Relaxed structures from a DFT study of As on Ge's site in GeO2 (P42/mnm)

They can include metastable forms and reference structures, such as a clean host or a free molecule. Learned potentials proposed many of the starting structures, and made any amorphous part.

A periodic cell (AsGe47O96, charge +1), relaxed in HSE06:
144
Lattice="0 8.8155 8.5845 8.8155 0 -8.5845 0 8.8155 -8.5845" pbc="T T T"
O 7.472 7.473 -14.309
O 7.961 5.261 -12.875
Ge 6.611 6.612 -12.869
O 5.26 7.962 -12.875
O 7.961 9.67 -12.879
O 7.465 7.466 -11.444
Ge 4.407 8.819 -11.445
O 5.756 10.169 -11.446
O 7.462 11.875 -11.446
Ge 8.812 13.224 -11.445
O 7.963 5.258 -10.015
Ge 6.611 6.612 -10.013
O 5.257 7.964 -10.015
O 3.543 9.669 -10.012
O 7.961 9.67 -10.014
Ge 6.612 11.018 -10.015
O 5.258 12.373 -10.01
O 7.962 14.088 -10.012
O 7.461 3.059 -8.584
Ge 4.407 4.408 -8.584
O 5.755 5.756 -8.584
O 3.058 7.462 -8.584
O 7.463 7.464 -8.584
Ge 4.412 8.82 -8.584
O 5.755 10.169 -8.584
O 7.462 11.875 -8.584
Ge 8.811 13.219 -8.584
O 7.978 0.838 -7.199
Ge 6.584 2.231 -7.159
O 5.256 3.559 -7.152
O 3.559 5.257 -7.152
O 7.963 5.258 -7.153
Ge 2.231 6.585 -7.159
Ge 6.611 6.612 -7.155
O 0.837 7.979 -7.199
O 5.257 7.964 -7.153
O 3.543 9.669 -7.156
O 7.961 9.67 -7.154
Ge 6.612 11.018 -7.153
O 5.258 12.373 -7.158
O 7.962 14.088 -7.156
Ge 2.205 11.021 -7.14
Ge 6.61 15.426 -7.14
O 5.772 1.343 -5.732
O 7.472 3.043 -5.732
O 3.058 3.059 -5.725
Ge 4.407 4.408 -5.715
O 1.342 5.773 -5.732
O 5.757 5.758 -5.725
O 3.042 7.473 -5.732
O 7.465 7.466 -5.724
Ge -0.001 8.816 -5.707
Ge 4.407 8.819 -5.723
O 1.342 10.159 -5.725
O 5.756 10.169 -5.722
O 3.054 11.871 -5.717
O 7.462 11.875 -5.722
Ge 4.407 13.224 -5.724
Ge 8.812 13.224 -5.723
O 5.76 14.576 -5.718
O 3.554 0.854 -4.293
Ge 6.611 2.205 -4.293
O 0.854 3.555 -4.293
O 5.262 3.553 -4.292
O 3.553 5.263 -4.292
O 7.961 5.261 -4.293
Ge 2.204 6.612 -4.293
Ge 6.611 6.612 -4.299
O 0.854 7.962 -4.294
O 5.26 7.962 -4.293
O 3.554 9.67 -4.291
O 7.961 9.67 -4.289
Ge 2.203 11.019 -4.285
Ge 6.611 11.02 -4.291
O 0.853 12.37 -4.291
O 5.262 12.369 -4.291
O 3.553 14.078 -4.291
O 3.054 3.055 -2.866
Ge 0.003 4.408 -2.86
Ge 4.407 4.408 -2.86
O 1.352 5.757 -2.861
O 5.76 5.761 -2.866
O 3.059 7.463 -2.861
O 7.472 7.473 -2.859
Ge 0 8.816 -2.856
Ge 4.407 8.813 -2.86
O 1.349 10.166 -2.86
O 5.772 10.159 -2.851
O 3.058 11.874 -2.858
O 7.472 11.859 -2.851
Ge 4.407 13.224 -2.869
O 1.342 14.588 -2.851
O 5.757 14.573 -2.858
O 3.042 16.288 -2.851
Ge 2.205 2.206 -1.444
O 0.852 3.544 -1.427
O 3.556 5.259 -1.426
Ge 2.202 6.613 -1.43
Ge 6.61 6.611 -1.444
O 0.853 7.962 -1.43
O 5.271 7.963 -1.427
O 3.557 9.668 -1.431
O 7.977 9.653 -1.385
Ge 2.203 11.02 -1.429
Ge 6.584 11.047 -1.425
O 0.852 12.374 -1.431
O 5.256 12.375 -1.432
O 3.558 14.072 -1.432
Ge 2.23 15.4 -1.425
O 0.837 16.794 -1.385
As -0.001 0 0
O 1.312 1.313 0
O 3.034 3.035 0
Ge 0.004 4.413 0
Ge 4.407 4.408 0
O 1.353 5.756 0
O 5.78 5.781 0
O 3.059 7.463 0
O 7.502 7.503 0
Ge -0.001 8.816 0
Ge 4.402 8.812 0
O 1.351 10.168 0
O 5.756 10.17 0.001
O 3.059 11.875 0
O 1.354 14.573 0
O 0.852 3.544 1.428
O 3.556 5.259 1.427
Ge 2.202 6.613 1.431
O 0.853 7.962 1.431
O 5.271 7.963 1.428
O 3.557 9.668 1.432
Ge 2.203 11.02 1.43
O 0.851 12.374 1.432
Ge 0.003 4.408 2.861
O 1.352 5.757 2.862
O 3.059 7.463 2.862
Ge -0.001 8.816 2.857
Ge 4.407 8.813 2.861
O 1.349 10.166 2.861
Ge 2.204 6.611 4.294
O 0.854 7.962 4.295
Ge 2.203 11.019 4.286
Ge 0 8.816 5.708
O 1.342 10.159 5.726

A periodic cell (AsGe47O96, charge -1), relaxed in HSE06:
144
Lattice="0 8.8155 8.5845 8.8155 0 -8.5845 0 8.8155 -8.5845" pbc="T T T"
O 7.464 7.465 -14.309
O 7.961 5.262 -12.875
Ge 6.611 6.612 -12.874
O 5.261 7.962 -12.875
O 7.922 9.644 -12.853
Ge 6.609 11.014 -12.874
O 7.462 7.463 -11.441
Ge 4.404 8.819 -11.447
Ge 8.812 8.813 -11.438
O 5.751 10.171 -11.444
O 7.471 11.868 -11.447
O 7.952 5.271 -10.022
Ge 6.611 6.612 -10.016
O 5.27 7.953 -10.022
O 3.568 9.655 -10.025
O 7.961 9.671 -10.01
Ge 6.613 11.026 -10.017
O 5.3 12.396 -10.039
O 7.96 14.078 -10.016
O 7.451 3.06 -8.592
Ge 4.412 4.413 -8.582
Ge 8.788 4.435 -8.589
O 5.754 5.755 -8.594
O 3.059 7.453 -8.592
O 7.468 7.469 -8.594
Ge 4.434 8.789 -8.589
Ge 8.81 8.811 -8.582
O 5.77 10.164 -8.592
O 7.465 11.878 -8.58
Ge 8.813 13.225 -8.582
O 7.978 0.864 -7.153
Ge 6.62 2.202 -7.153
O 5.262 3.555 -7.153
O 3.554 5.263 -7.153
O 7.917 5.306 -7.153
Ge 2.201 6.621 -7.153
Ge 6.611 6.612 -7.153
O 5.305 7.919 -7.153
O 0.863 7.98 -7.153
O 3.644 9.578 -7.153
O 7.96 9.669 -7.153
As 2.203 11.019 -7.153
Ge 6.602 11.022 -7.153
O 5.243 12.36 -7.153
O 7.959 14.079 -7.153
Ge 6.611 15.427 -7.153
O 5.757 1.346 -5.727
O 3.058 3.059 -5.732
O 7.451 3.06 -5.714
Ge 4.412 4.413 -5.725
Ge 8.788 4.435 -5.717
O 1.345 5.758 -5.727
O 5.754 5.756 -5.713
O 3.059 7.453 -5.714
O 7.467 7.469 -5.713
Ge 0.003 8.819 -5.702
Ge 4.434 8.789 -5.717
Ge 8.81 8.811 -5.725
O 5.77 10.164 -5.714
O 7.465 11.878 -5.727
Ge 4.403 13.22 -5.702
Ge 8.813 13.225 -5.724
O 5.758 14.574 -5.724
O 1.303 10.12 -5.563
O 3.104 11.92 -5.561
O 5.261 3.553 -4.297
O 3.552 5.262 -4.297
O 7.952 5.271 -4.285
Ge 2.197 6.61 -4.29
Ge 6.611 6.612 -4.291
O 0.827 7.923 -4.268
O 5.27 7.953 -4.285
O 3.568 9.655 -4.282
O 7.961 9.671 -4.297
Ge 2.203 11.02 -4.251
Ge 6.613 11.026 -4.29
O 0.838 12.385 -4.282
O 5.3 12.396 -4.268
O 3.58 14.117 -4.268
Ge 2.21 15.43 -4.29
O 3.058 3.059 -2.898
Ge 0.002 4.405 -2.862
Ge 4.41 4.411 -2.869
O 1.355 5.752 -2.859
O 5.76 5.761 -2.866
O 3.052 7.473 -2.863
O 7.462 7.463 -2.866
Ge 4.404 8.819 -2.86
Ge 8.812 8.814 -2.869
O 5.751 10.171 -2.863
O 7.471 11.868 -2.859
Ge 0.002 13.221 -2.86
Ge 4.41 13.226 -2.853
O 1.355 14.567 -2.863
O 5.76 14.577 -2.856
O 3.052 16.288 -2.859
O 1.348 10.165 -2.824
O 3.058 11.875 -2.824
Ge 2.203 2.204 -1.471
O 3.58 5.302 -1.454
O 7.922 9.644 -1.454
O 0.827 16.739 -1.454
O 0.838 3.569 -1.44
Ge 2.209 6.614 -1.433
Ge 6.611 6.612 -1.433
O 0.855 7.962 -1.426
O 5.261 7.962 -1.432
O 3.556 9.667 -1.421
Ge 2.203 11.02 -1.411
Ge 6.609 11.014 -1.433
O 0.851 12.372 -1.421
O 5.261 12.368 -1.426
O 3.552 14.077 -1.426
Ge 2.197 15.425 -1.433
O 1.303 1.304 -0.159
O 3.104 3.105 -0.161
Ge 4.403 4.404 -0.021
O 1.348 5.771 -0.008
O 5.758 5.759 0.002
O 3.061 7.466 0.004
O 7.464 7.465 0.002
Ge 4.409 8.814 0.002
O 1.348 10.165 0.01
O 5.757 10.161 0.004
O 3.058 11.875 0.01
O 1.345 14.574 0.005
O 0.761 3.645 1.431
O 3.543 5.244 1.431
Ge 2.206 6.603 1.431
O 0.853 7.961 1.431
O 5.263 7.96 1.431
O 3.555 9.668 1.431
Ge 2.203 11.02 1.431
O 0.852 12.371 1.431
O 1.348 5.771 2.87
O 3.062 7.466 2.858
Ge 4.409 8.814 2.86
O 1.348 10.165 2.852
O 0.855 7.962 4.288
O 3.556 9.667 4.283
Ge 2.203 11.02 4.273
O 0.851 12.372 4.283
O 1.348 10.165 5.687
Ge 0.003 8.82 8.564

A periodic cell (AsGe47O96, charge +1), relaxed in DD-r2SCAN (24.9% exact exchange):
144
Lattice="0 8.7384 8.5328 8.7384 0 -8.5328 0 8.7384 -8.5328" pbc="T T T"
O 7.409 7.41 -14.223
O 7.889 5.218 -12.798
Ge 6.554 6.554 -12.792
O 5.217 7.889 -12.798
O 7.889 9.588 -12.801
O 7.403 7.403 -11.375
Ge 4.369 8.741 -11.376
O 5.703 10.077 -11.377
O 7.4 11.774 -11.377
Ge 8.735 13.108 -11.376
O 7.891 5.214 -9.955
Ge 6.554 6.554 -9.953
O 5.214 7.891 -9.955
O 3.509 9.587 -9.951
O 7.889 9.588 -9.954
Ge 6.554 10.922 -9.954
O 5.215 12.262 -9.951
O 7.89 13.967 -9.951
O 7.4 3.033 -8.532
Ge 4.369 4.369 -8.532
O 5.703 5.703 -8.532
O 3.033 7.4 -8.532
O 7.401 7.401 -8.532
Ge 4.373 8.742 -8.532
O 5.702 10.077 -8.532
O 7.399 11.774 -8.532
Ge 8.734 13.103 -8.532
O 7.906 0.832 -7.156
O 0.832 7.906 -7.156
Ge 6.529 2.209 -7.116
O 5.213 3.525 -7.109
O 3.525 5.214 -7.109
O 7.891 5.214 -7.11
Ge 2.209 6.529 -7.116
Ge 6.554 6.554 -7.112
O 5.214 7.891 -7.11
O 3.509 9.587 -7.113
O 7.889 9.588 -7.111
Ge 2.187 10.926 -7.097
Ge 6.554 10.922 -7.11
O 5.215 12.262 -7.114
O 7.89 13.967 -7.113
Ge 6.551 15.29 -7.097
O 5.72 1.328 -5.698
O 3.034 3.034 -5.691
O 7.41 3.019 -5.698
Ge 4.369 4.369 -5.682
O 1.328 5.72 -5.698
O 5.704 5.704 -5.691
O 3.018 7.411 -5.698
O 7.403 7.403 -5.689
Ge 0 8.739 -5.671
Ge 4.369 8.741 -5.689
O 1.328 10.067 -5.691
O 5.703 10.077 -5.688
O 3.031 11.77 -5.683
O 7.4 11.774 -5.688
Ge 4.369 13.108 -5.689
Ge 8.735 13.108 -5.689
O 5.707 14.446 -5.683
O 3.521 0.85 -4.267
Ge 6.553 2.185 -4.266
O 0.849 3.521 -4.267
O 5.219 3.52 -4.267
O 3.519 5.219 -4.267
O 7.889 5.218 -4.267
Ge 2.185 6.553 -4.266
Ge 6.554 6.554 -4.273
O 0.849 7.889 -4.268
O 5.217 7.889 -4.267
O 3.521 9.588 -4.265
O 7.889 9.588 -4.264
Ge 2.184 10.923 -4.259
Ge 6.553 10.924 -4.265
O 0.849 12.26 -4.265
O 5.219 12.258 -4.265
O 3.519 13.958 -4.265
Ge 4.369 13.108 -2.85
O 3.031 3.032 -2.849
Ge 0.002 4.369 -2.843
Ge 4.369 4.369 -2.843
O 1.338 5.703 -2.844
O 5.707 5.707 -2.849
O 3.035 7.4 -2.844
O 7.409 7.41 -2.841
Ge 0 8.739 -2.838
Ge 4.369 8.736 -2.843
O 1.335 10.074 -2.843
O 5.72 10.067 -2.834
O 3.034 11.773 -2.841
O 7.41 11.757 -2.834
O 5.704 14.443 -2.841
O 1.328 14.459 -2.834
O 3.018 16.149 -2.834
Ge 2.187 2.187 -1.435
O 0.848 3.51 -1.419
O 3.523 5.215 -1.418
Ge 2.183 6.555 -1.422
Ge 6.551 6.552 -1.435
O 0.849 7.889 -1.421
O 5.228 7.891 -1.419
O 3.524 9.586 -1.422
O 7.906 9.571 -1.376
Ge 2.184 10.923 -1.42
Ge 6.529 10.948 -1.416
O 0.847 12.263 -1.422
O 5.213 12.263 -1.423
O 3.525 13.952 -1.423
Ge 2.209 15.268 -1.416
O 0.832 16.645 -1.376
As 0 0 0
O 1.299 1.299 0
O 3.012 3.013 0
Ge 0.003 4.374 0
Ge 4.369 4.369 0
O 1.338 5.703 0
O 5.726 5.726 0
O 3.035 7.4 0
O 7.439 7.44 0
Ge 0 8.739 0
Ge 4.364 8.735 0
O 1.337 10.076 0
O 5.705 10.077 0
O 3.035 11.774 0
O 1.338 14.444 0
O 0.848 3.51 1.42
O 3.523 5.215 1.419
Ge 2.183 6.555 1.423
O 0.849 7.889 1.422
O 5.228 7.891 1.42
O 3.524 9.586 1.423
Ge 2.184 10.923 1.421
O 0.847 12.263 1.423
Ge 0.002 4.369 2.844
O 1.338 5.703 2.845
O 3.035 7.4 2.845
Ge 0 8.739 2.839
Ge 4.369 8.736 2.844
O 1.335 10.074 2.844
Ge 2.185 6.553 4.267
O 0.849 7.889 4.269
Ge 2.184 10.923 4.26
Ge 0 8.739 5.672
O 1.328 10.067 5.691

A periodic cell (AsGe47O96, charge -1), relaxed in DD-r2SCAN (24.9% exact exchange):
144
Lattice="0 8.7384 8.5328 8.7384 0 -8.5328 0 8.7384 -8.5328" pbc="T T T"
O 7.402 7.402 -14.223
O 7.889 5.219 -12.798
Ge 6.553 6.554 -12.796
O 5.218 7.889 -12.798
O 7.849 9.56 -12.775
Ge 6.551 10.917 -12.796
O 7.399 7.4 -11.372
Ge 4.366 8.741 -11.378
Ge 8.736 8.736 -11.369
O 5.698 10.08 -11.375
O 7.409 11.767 -11.378
O 7.881 5.227 -9.961
Ge 6.553 6.554 -9.955
O 5.226 7.881 -9.962
O 3.534 9.573 -9.966
Ge 6.556 10.929 -9.957
O 5.259 12.286 -9.978
O 7.889 13.957 -9.955
O 7.889 9.589 -9.95
O 7.389 3.036 -8.541
Ge 4.373 4.374 -8.531
Ge 8.712 4.395 -8.538
O 5.701 5.702 -8.542
O 3.035 7.389 -8.541
O 7.405 7.406 -8.542
Ge 4.395 8.713 -8.538
Ge 8.733 8.734 -8.531
O 5.718 10.072 -8.541
O 7.402 11.776 -8.528
Ge 8.736 13.11 -8.531
O 7.402 16.14 -8.53
O 7.907 0.86 -7.11
Ge 6.563 2.184 -7.11
O 5.219 3.521 -7.11
O 3.52 5.22 -7.11
O 7.846 5.261 -7.11
Ge 2.183 6.563 -7.11
Ge 6.553 6.554 -7.11
O 5.261 7.847 -7.11
O 0.859 7.908 -7.11
O 3.614 9.493 -7.11
O 7.888 9.587 -7.11
As 2.184 10.923 -7.11
Ge 6.544 10.924 -7.11
O 5.2 12.248 -7.11
O 7.887 13.958 -7.11
Ge 6.553 15.292 -7.11
O 5.705 1.332 -5.693
O 3.034 3.035 -5.698
O 7.389 3.036 -5.679
Ge 4.373 4.374 -5.69
Ge 8.712 4.395 -5.682
O 1.331 5.705 -5.693
O 5.701 5.702 -5.678
O 3.035 7.389 -5.679
O 7.405 7.406 -5.678
Ge 0.002 8.741 -5.667
Ge 4.395 8.713 -5.682
Ge 8.733 8.734 -5.69
O 5.718 10.072 -5.679
O 7.402 11.776 -5.693
Ge 4.366 13.105 -5.667
Ge 8.736 13.11 -5.69
O 5.705 14.444 -5.69
O 1.288 10.027 -5.52
O 3.081 11.82 -5.519
O 5.218 3.519 -4.271
O 3.518 5.218 -4.271
O 7.881 5.227 -4.259
Ge 2.178 6.552 -4.264
Ge 6.553 6.554 -4.265
O 5.226 7.881 -4.259
O 3.534 9.573 -4.255
O 7.889 9.589 -4.271
Ge 6.556 10.929 -4.264
O 0.834 12.273 -4.255
Ge 2.19 15.295 -4.264
O 0.822 7.849 -4.242
Ge 2.184 10.923 -4.224
O 5.259 12.286 -4.242
O 3.547 13.997 -4.242
O 3.035 3.035 -2.882
Ge 4.371 4.372 -2.852
Ge 8.736 8.736 -2.852
Ge 0.002 4.367 -2.845
O 1.341 5.698 -2.842
O 5.708 5.708 -2.849
O 3.028 7.41 -2.846
O 7.399 7.4 -2.849
Ge 4.366 8.741 -2.843
O 1.334 10.073 -2.806
O 5.698 10.08 -2.846
O 3.035 11.773 -2.806
O 7.409 11.767 -2.842
Ge 0.002 13.105 -2.843
Ge 4.371 13.11 -2.836
O 1.341 14.437 -2.846
O 5.708 14.447 -2.839
O 3.028 16.148 -2.842
Ge 2.184 2.185 -1.463
O 0.834 3.535 -1.433
O 3.547 5.259 -1.446
Ge 2.19 6.556 -1.424
Ge 6.553 6.554 -1.425
O 0.85 7.89 -1.417
O 5.218 7.889 -1.423
O 3.522 9.585 -1.412
O 7.849 9.56 -1.445
Ge 2.184 10.923 -1.402
Ge 6.551 10.917 -1.424
O 0.846 12.261 -1.412
O 5.218 12.258 -1.417
O 3.518 13.957 -1.417
Ge 2.178 15.29 -1.424
O 0.822 16.588 -1.445
O 1.288 1.288 -0.168
O 3.082 3.082 -0.169
Ge 4.366 4.367 -0.02
O 1.333 5.719 -0.008
O 5.705 5.706 0.002
O 3.037 7.403 0.005
Ge 4.371 8.737 0.002
O 1.334 10.073 0.01
O 5.705 10.07 0.005
O 3.034 11.773 0.01
O 1.331 14.444 0.005
O 0.754 3.615 1.423
O 3.509 5.2 1.423
Ge 2.186 6.545 1.423
O 0.848 7.888 1.423
O 5.22 7.888 1.422
O 3.521 9.586 1.422
Ge 2.184 10.923 1.423
O 0.847 12.26 1.423
O 3.037 7.403 2.84
Ge 4.371 8.737 2.843
O 1.334 10.073 2.835
O 1.333 5.719 2.853
Ge 2.184 10.923 4.247
O 0.85 7.89 4.262
O 3.522 9.585 4.257
O 0.846 12.261 4.257
O 1.334 10.073 5.651
Ge 0.002 8.741 8.512

A periodic cell (AsGe47O96, charge +1), relaxed in r2SCAN:
144
Lattice="0 8.8232 8.6103 8.8232 0 -8.6103 0 8.8232 -8.6103" pbc="T T T"
O 7.48 7.48 -14.352
O 7.967 5.267 -12.914
Ge 6.617 6.618 -12.907
O 5.266 7.967 -12.914
O 7.967 9.68 -12.916
O 7.473 7.474 -11.478
Ge 4.411 8.826 -11.479
O 5.76 10.176 -11.48
O 7.47 11.886 -11.48
Ge 8.82 13.235 -11.479
O 7.969 5.264 -10.045
Ge 6.617 6.618 -10.043
O 5.263 7.969 -10.045
O 3.545 9.678 -10.042
O 7.967 9.679 -10.044
Ge 6.618 11.028 -10.045
O 5.264 12.382 -10.041
O 7.968 14.101 -10.042
O 7.469 3.062 -8.61
Ge 4.411 4.412 -8.61
O 5.76 5.76 -8.61
O 3.062 7.47 -8.61
O 7.471 7.472 -8.61
Ge 4.416 8.828 -8.61
O 5.759 10.177 -8.61
O 7.47 11.887 -8.61
Ge 8.819 13.23 -8.61
O 7.982 0.841 -7.216
Ge 6.591 2.232 -7.18
O 5.262 3.561 -7.174
O 3.561 5.263 -7.174
O 7.969 5.264 -7.175
Ge 2.232 6.591 -7.18
Ge 6.617 6.618 -7.177
O 0.841 7.982 -7.216
O 5.263 7.969 -7.175
O 3.545 9.678 -7.178
O 7.967 9.679 -7.176
Ge 2.208 11.032 -7.161
Ge 6.618 11.028 -7.175
O 5.264 12.382 -7.179
O 7.968 14.101 -7.178
Ge 6.614 15.438 -7.161
O 5.776 1.343 -5.749
O 7.48 3.047 -5.749
O 3.062 3.062 -5.743
Ge 4.411 4.412 -5.732
O 1.342 5.777 -5.749
O 5.761 5.761 -5.743
O 3.046 7.481 -5.749
O 7.473 7.474 -5.741
Ge 0 8.823 -5.722
Ge 4.411 8.826 -5.74
O 1.343 10.167 -5.741
O 5.76 10.176 -5.739
O 3.059 11.883 -5.734
O 7.47 11.886 -5.739
Ge 4.411 13.235 -5.741
Ge 8.82 13.235 -5.74
O 5.764 14.587 -5.734
O 3.556 0.856 -4.306
Ge 6.616 2.207 -4.305
O 0.856 3.557 -4.306
O 5.268 3.555 -4.305
O 3.555 5.268 -4.305
O 7.967 5.267 -4.306
Ge 2.206 6.617 -4.305
Ge 6.617 6.618 -4.312
O 0.856 7.967 -4.306
O 5.266 7.967 -4.306
O 3.556 9.68 -4.304
O 7.967 9.68 -4.304
Ge 2.205 11.029 -4.297
Ge 6.616 11.03 -4.304
O 0.856 12.38 -4.304
O 5.268 12.378 -4.304
O 3.555 14.092 -4.304
O 3.059 3.06 -2.875
Ge 0.003 4.412 -2.869
Ge 4.411 4.412 -2.869
O 1.352 5.76 -2.87
O 5.764 5.764 -2.875
O 3.063 7.471 -2.87
O 7.48 7.48 -2.868
Ge 0 8.823 -2.863
Ge 4.411 8.82 -2.869
O 1.349 10.173 -2.868
O 5.776 10.166 -2.86
O 3.062 11.886 -2.867
O 7.48 11.87 -2.86
Ge 4.411 13.235 -2.877
O 1.342 14.6 -2.86
O 5.761 14.585 -2.867
O 3.046 16.304 -2.86
Ge 2.208 2.209 -1.449
O 0.855 3.546 -1.432
O 3.558 5.265 -1.431
Ge 2.204 6.619 -1.435
Ge 6.614 6.615 -1.449
O 0.856 7.967 -1.434
O 5.277 7.968 -1.432
O 3.559 9.678 -1.435
O 7.982 9.665 -1.394
Ge 2.205 11.029 -1.433
Ge 6.591 11.056 -1.429
O 0.854 12.383 -1.435
O 5.262 12.384 -1.436
O 3.561 14.086 -1.436
Ge 2.232 15.414 -1.429
O 0.841 16.806 -1.394
As 0 0 0
O 1.316 1.316 0
O 3.04 3.04 0
Ge 0.004 4.416 0
Ge 4.411 4.412 0
O 1.353 5.76 0
O 5.783 5.783 0
O 3.063 7.47 0
O 7.507 7.507 0
Ge 0 8.823 0
Ge 4.407 8.819 0
O 1.351 10.175 0
O 5.761 10.177 0
O 3.063 11.887 0
O 1.353 14.585 0
O 0.855 3.546 1.433
O 3.558 5.265 1.432
Ge 2.204 6.619 1.435
O 0.856 7.967 1.435
O 5.277 7.968 1.433
O 3.559 9.678 1.436
Ge 2.205 11.029 1.434
O 0.854 12.383 1.436
Ge 0.003 4.412 2.87
O 1.352 5.76 2.871
O 3.063 7.471 2.871
Ge 0 8.823 2.864
Ge 4.411 8.82 2.87
O 1.349 10.173 2.869
Ge 2.206 6.617 4.306
O 0.856 7.967 4.307
Ge 2.205 11.029 4.298
Ge 0 8.823 5.723
O 1.343 10.167 5.742

A periodic cell (AsGe47O96, charge -1), relaxed in r2SCAN:
144
Lattice="0 8.8232 8.6103 8.8232 0 -8.6103 0 8.8232 -8.6103" pbc="T T T"
O 7.472 7.473 -14.352
O 7.966 5.268 -12.914
Ge 6.617 6.618 -12.912
O 5.268 7.967 -12.914
O 7.93 9.654 -12.892
Ge 6.615 11.023 -12.913
O 7.47 7.47 -11.475
Ge 4.408 8.826 -11.481
Ge 8.82 8.821 -11.472
O 5.755 10.179 -11.478
O 7.479 11.88 -11.482
O 7.959 5.276 -10.052
O 5.276 7.959 -10.052
O 3.569 9.665 -10.054
O 5.305 12.404 -10.068
Ge 6.617 6.618 -10.046
O 7.967 9.681 -10.04
Ge 6.619 11.035 -10.047
O 7.966 14.092 -10.046
O 7.461 3.063 -8.618
Ge 4.416 4.417 -8.608
Ge 8.797 4.438 -8.615
O 5.759 5.759 -8.619
O 3.062 7.462 -8.618
O 7.475 7.476 -8.619
Ge 4.437 8.798 -8.616
Ge 8.818 8.819 -8.608
O 5.773 10.173 -8.618
O 7.472 11.89 -8.606
Ge 8.821 13.237 -8.608
O 7.985 0.866 -7.175
Ge 6.626 2.204 -7.175
O 5.269 3.557 -7.175
O 3.556 5.269 -7.175
O 7.925 5.309 -7.175
Ge 2.203 6.626 -7.175
Ge 6.617 6.618 -7.175
O 5.309 7.926 -7.175
O 0.866 7.985 -7.175
O 3.642 9.592 -7.175
O 7.965 9.679 -7.175
As 2.206 11.029 -7.175
Ge 6.608 11.031 -7.175
O 5.249 12.369 -7.175
O 7.965 14.093 -7.175
Ge 6.617 15.441 -7.175
O 5.762 1.346 -5.744
O 3.062 3.063 -5.749
O 7.461 3.063 -5.732
Ge 4.416 4.417 -5.742
Ge 8.797 4.438 -5.734
O 1.345 5.762 -5.744
O 5.759 5.759 -5.731
O 3.062 7.462 -5.732
O 7.475 7.476 -5.731
Ge 0.002 8.826 -5.72
Ge 4.437 8.798 -5.734
Ge 8.818 8.819 -5.742
O 5.773 10.173 -5.732
O 7.472 11.89 -5.744
Ge 4.409 13.233 -5.72
Ge 8.821 13.237 -5.741
O 5.762 14.586 -5.741
O 1.306 10.13 -5.587
O 3.105 11.929 -5.586
O 5.267 3.555 -4.31
O 3.554 5.268 -4.31
O 7.959 5.276 -4.298
Ge 2.199 6.615 -4.302
Ge 6.617 6.618 -4.304
O 0.83 7.93 -4.282
O 5.275 7.959 -4.298
O 3.569 9.665 -4.296
O 7.967 9.681 -4.31
Ge 2.205 11.029 -4.264
Ge 6.619 11.035 -4.302
O 0.842 12.393 -4.295
O 5.305 12.404 -4.282
O 3.58 14.128 -4.282
Ge 2.211 15.443 -4.302
O 3.063 3.063 -2.905
Ge 0.003 4.409 -2.871
Ge 4.414 4.414 -2.878
O 1.355 5.755 -2.868
O 5.764 5.765 -2.875
O 3.056 7.48 -2.871
O 7.47 7.47 -2.875
Ge 4.408 8.826 -2.869
Ge 8.82 8.821 -2.878
O 5.755 10.179 -2.871
O 7.48 11.88 -2.868
Ge 0.002 13.232 -2.869
Ge 4.414 13.238 -2.862
O 1.355 14.578 -2.871
O 5.764 14.588 -2.865
O 3.056 16.303 -2.868
O 1.348 10.172 -2.834
O 3.062 11.886 -2.834
Ge 2.205 2.206 -1.475
O 3.581 5.305 -1.458
O 7.929 9.654 -1.458
O 0.83 16.753 -1.458
O 0.842 3.57 -1.444
Ge 2.211 6.62 -1.437
Ge 6.617 6.618 -1.438
O 0.857 7.967 -1.43
O 5.268 7.967 -1.436
O 3.558 9.677 -1.425
Ge 2.205 11.029 -1.416
Ge 6.615 11.023 -1.437
O 0.853 12.382 -1.425
O 5.267 12.378 -1.43
O 3.554 14.091 -1.43
Ge 2.199 15.439 -1.437
O 1.306 1.306 -0.153
O 3.105 3.106 -0.153
Ge 4.409 4.41 -0.02
O 1.349 5.774 -0.008
O 5.762 5.763 0.002
O 3.066 7.473 0.004
O 7.472 7.473 0.002
Ge 4.413 8.822 0.002
O 1.349 10.173 0.01
O 5.762 10.169 0.004
O 3.062 11.886 0.01
O 1.345 14.585 0.004
O 0.769 3.643 1.436
O 3.545 5.25 1.435
Ge 2.208 6.609 1.435
O 0.855 7.966 1.435
O 5.269 7.966 1.435
O 3.557 9.678 1.435
Ge 2.205 11.029 1.435
O 0.854 12.381 1.435
O 1.349 5.774 2.878
O 3.066 7.473 2.866
Ge 4.413 8.822 2.869
O 1.349 10.173 2.861
O 0.857 7.968 4.301
O 3.558 9.677 4.296
Ge 2.205 11.029 4.287
O 0.853 12.382 4.296
O 1.348 10.172 5.705
Ge 0.002 8.826 8.591
